Relaxed crystal structures

MnTaN (P4/nmm), relaxed in r2SCAN:
{"group": "P4/nmm", "origin": 2, "cell": {"a": 3.039, "c": 7.525}, "sites": [["Mn", "2c", 0.25, 0.25, 0.0916], ["Ta", "2c", 0.25, 0.25, 0.6729], ["N", "2c", 0.25, 0.25, 0.3727]]}

Cr2GaN (P63/mmc), relaxed in r2SCAN:
{"group": "P6_3/mmc", "cell": {"a": 2.881, "c": 12.942}, "sites": [["Cr", "4f", "1/3", "2/3", 0.0898], ["Ga", "2d", "1/3", "2/3", 0.75], ["N", "2a", 0, 0, 0]]}

Cr2GaN (P63/mmc), relaxed in PBEsol:
{"group": "P6_3/mmc", "cell": {"a": 2.872, "c": 12.206}, "sites": [["Cr", "4f", "1/3", "2/3", 0.0823], ["Ga", "2d", "1/3", "2/3", 0.75], ["N", "2a", 0, 0, 0]]}

VCrGaN (Pmma), relaxed in r2SCAN:
{"group": "Pmma", "cell": {"a": 12.96, "b": 2.888, "c": 5.024}, "sites": [["Cr", "4i", 0.0915, 0, 0.3329], ["V", "4j", 0.0837, 0.5, 0.8299], ["Ga", "2e", 0.25, 0, 0.6739], ["Ga", "2f", 0.25, 0.5, 0.1627], ["N", "2a", 0, 0, 0], ["N", "2d", 0, 0.5, 0.5]]}

Ti3CrAl2N2 (P63/mmc), relaxed in r2SCAN:
{"group": "P6_3/mmc", "cell": {"a": 5.897, "c": 13.527}, "sites": [["Cr", "4f", "1/3", "2/3", 0.0908], ["Ti", "12k", 0.8325, 0.665, 0.0849], ["Al", "2d", "1/3", "2/3", 0.75], ["Al", "6h", 0.1694, 0.3388, 0.25], ["N", "2a", 0, 0, 0], ["N", "6g", 0.5, 0, 0]]}

CoMnN2 (I-42d), relaxed in r2SCAN:
{"group": "I-42d", "cell": {"a": 4.33, "c": 8.751}, "sites": [["Mn", "4a", 0, 0, 0], ["Co", "4b", 0, 0, 0.5], ["N", "8d", 0.2362, 0.25, 0.125]]}

MgMnN2 (Pna21), no spin, relaxed in r2SCAN:
{"group": "Pna2_1", "cell": {"a": 5.503, "b": 6.368, "c": 5.083}, "sites": [["Mg", "4a", 0.0941, 0.6216, 0.992], ["Mn", "4a", 0.0742, 0.1268, 1.0027], ["N", "4a", 0.0535, 0.0994, 0.3506], ["N", "4a", 0.1097, 0.6484, 0.4081]]}

V2Cr4Ga3N3 (Cmcm), relaxed in r2SCAN:
{"group": "Cmcm", "cell": {"a": 8.723, "b": 4.992, "c": 12.973}, "sites": [["V", "8f", 0, 0.332, 0.0838], ["Cr", "16h", 0.3327, 0.3339, 0.0909], ["Ga", "4c", 0, 0.6597, 0.25], ["Ga", "8g", 0.3366, 0.6718, 0.25], ["N", "4a", 0, 0, 0], ["N", "8e", 0.3317, 0, 0]]}

V2Cr4Ga3N3 (Cmcm), relaxed in r2SCAN:
{"group": "Cmcm", "cell": {"a": 2.931, "b": 4.903, "c": 38.94}, "sites": [["V", "8f", 0, 0.3367, 0.029], ["Cr", "8f", 0, 0.3301, 0.1369], ["Cr", "8f", 0, 0.3591, 0.6967], ["Ga", "4c", 0, 0.3129, 0.25], ["Ga", "8f", 0, 0.3339, 0.5829], ["N", "4a", 0, 0, 0], ["N", "8f", 0, 0.0046, 0.6679]]}

V2Cr4Ga3N3 (I4mm), relaxed in r2SCAN:
{"group": "I4mm", "cell": {"a": 2.97, "c": 32.264}, "sites": [["Cr", "2a", 0, 0, 0], ["N", "2a", 0, 0, 0.4983], ["V", "2a", 0, 0, 0.5651], ["N", "2a", 0, 0, 0.063], ["V", "2a", 0, 0, 0.1247], ["N", "2a", 0, 0, 0.6266], ["Cr", "2a", 0, 0, 0.6855], ["Ga", "2a", 0, 0, 0.2346], ["Cr", "2a", 0, 0, 0.7857], ["Ga", "2a", 0, 0, 0.337], ["Cr", "2a", 0, 0, 0.8885], ["Ga", "2a", 0, 0, 0.4366]]}
